Relaxed crystal structures

ZrMnRh2 (Fm-3m), no spin, relaxed in r2SCAN:
{"group": "Fm-3m", "cell": {"a": 6.223}, "sites": [["Rh", "8c", 0.25, 0.25, 0.25], ["Zr", "4a", 0, 0, 0], ["Mn", "4b", 0.5, 0.5, 0.5]]}
